Relaxed crystal structures

LuCoGe2 (Cmcm), relaxed in r2SCAN:
{"group": "Cmcm", "cell": {"a": 4.042, "b": 16.536, "c": 4.044}, "sites": [["Lu", "4c", 0, 0.1116, 0.25], ["Co", "4c", 0, 0.3213, 0.25], ["Ge", "4c", 0, 0.4556, 0.25], ["Ge", "4c", 0, 0.7495, 0.25]]}

LuCoAl2 (Cmcm), relaxed in r2SCAN:
{"group": "Cmcm", "cell": {"a": 3.97, "b": 9.709, "c": 6.922}, "sites": [["Lu", "4c", 0, 0.4384, 0.25], ["Co", "4c", 0, 0.7156, 0.25], ["Al", "8f", 0, 0.1574, 0.0552]]}

LuPtAl2 (Cmcm), relaxed in r2SCAN:
{"group": "Cmcm", "cell": {"a": 4.21, "b": 10.011, "c": 6.898}, "sites": [["Lu", "4c", 0, 0.4287, 0.25], ["Pt", "4c", 0, 0.711, 0.25], ["Al", "8f", 0, 0.1432, 0.0526]]}

LuPt2B (P6222), relaxed in r2SCAN:
{"group": "P6_222", "cell": {"a": 5.248, "c": 7.929}, "sites": [["Lu", "3c", 0.5, 0, 0], ["Pt", "6i", 0.1521, 0.3042, 0], ["B", "3d", 0.5, 0, 0.5]]}

LuAuAl2 (Cmcm), relaxed in r2SCAN:
{"group": "Cmcm", "cell": {"a": 4.337, "b": 10.118, "c": 6.777}, "sites": [["Lu", "4c", 0, 0.4251, 0.25], ["Au", "4c", 0, 0.7106, 0.25], ["Al", "8f", 0, 0.1287, 0.0518]]}

LuCuAl2 (Cmcm), relaxed in r2SCAN:
{"group": "Cmcm", "cell": {"a": 4.147, "b": 9.849, "c": 6.717}, "sites": [["Lu", "4c", 0, 0.4293, 0.25], ["Cu", "4c", 0, 0.7122, 0.25], ["Al", "8f", 0, 0.1398, 0.0529]]}

LuThAu2 (Amm2), relaxed in r2SCAN:
{"group": "Amm2", "cell": {"a": 4.625, "b": 3.826, "c": 11.084}, "sites": [["Lu", "2a", 0, 0, 0.138], ["Au", "2a", 0, 0, 0.412], ["Th", "2b", 0.5, 0, 0.8638], ["Au", "2b", 0.5, 0, 0.5923]]}

LuThPd2 (Amm2), relaxed in r2SCAN:
{"group": "Amm2", "cell": {"a": 4.568, "b": 3.752, "c": 10.612}, "sites": [["Lu", "2a", 0, 0, 0.138], ["Pd", "2a", 0, 0, 0.4146], ["Th", "2b", 0.5, 0, 0.8633], ["Pd", "2b", 0.5, 0, 0.5907]]}

LuThPd2 (Amm2), relaxed in PBEsol:
{"group": "Amm2", "cell": {"a": 4.533, "b": 3.695, "c": 10.524}, "sites": [["Lu", "2a", 0, 0, 0.138], ["Pd", "2a", 0, 0, 0.4141], ["Th", "2b", 0.5, 0, 0.8618], ["Pd", "2b", 0.5, 0, 0.5888]]}

LuThPd2 (Pmc21), relaxed in r2SCAN:
{"group": "Pmc2_1", "cell": {"a": 4.602, "b": 5.582, "c": 7.062}, "sites": [["Lu", "2a", 0, 0.894, 0.18], ["Pd", "2a", 0, 0.3957, 0.0385], ["Th", "2b", 0.5, 0.6071, 0.8139], ["Pd", "2b", 0.5, 0.0894, 0.9523]]}

LuThPt2 (Amm2), relaxed in r2SCAN:
{"group": "Amm2", "cell": {"a": 4.455, "b": 3.814, "c": 10.677}, "sites": [["Lu", "2a", 0, 0, 0.138], ["Pt", "2a", 0, 0, 0.4087], ["Th", "2b", 0.5, 0, 0.8622], ["Pt", "2b", 0.5, 0, 0.5918]]}

LuThPd2 (Pmma), relaxed in r2SCAN:
{"group": "Pmma", "cell": {"a": 4.507, "b": 3.759, "c": 10.732}, "sites": [["Lu", "2e", 0.25, 0, 0.1269], ["Pd", "2e", 0.25, 0, 0.4066], ["Th", "2f", 0.25, 0.5, 0.6493], ["Pd", "2f", 0.25, 0.5, 0.9159]]}

LuURh2 (Fm-3m), relaxed in r2SCAN:
{"group": "Fm-3m", "cell": {"a": 6.792}, "sites": [["Lu", "4a", 0, 0, 0], ["U", "4b", 0.5, 0.5, 0.5], ["Rh", "8c", 0.25, 0.25, 0.25]]}

LuUIr2 (Fm-3m), relaxed in r2SCAN:
{"group": "Fm-3m", "cell": {"a": 6.782}, "sites": [["Lu", "4a", 0, 0, 0], ["U", "4b", 0.5, 0.5, 0.5], ["Ir", "8c", 0.25, 0.25, 0.25]]}
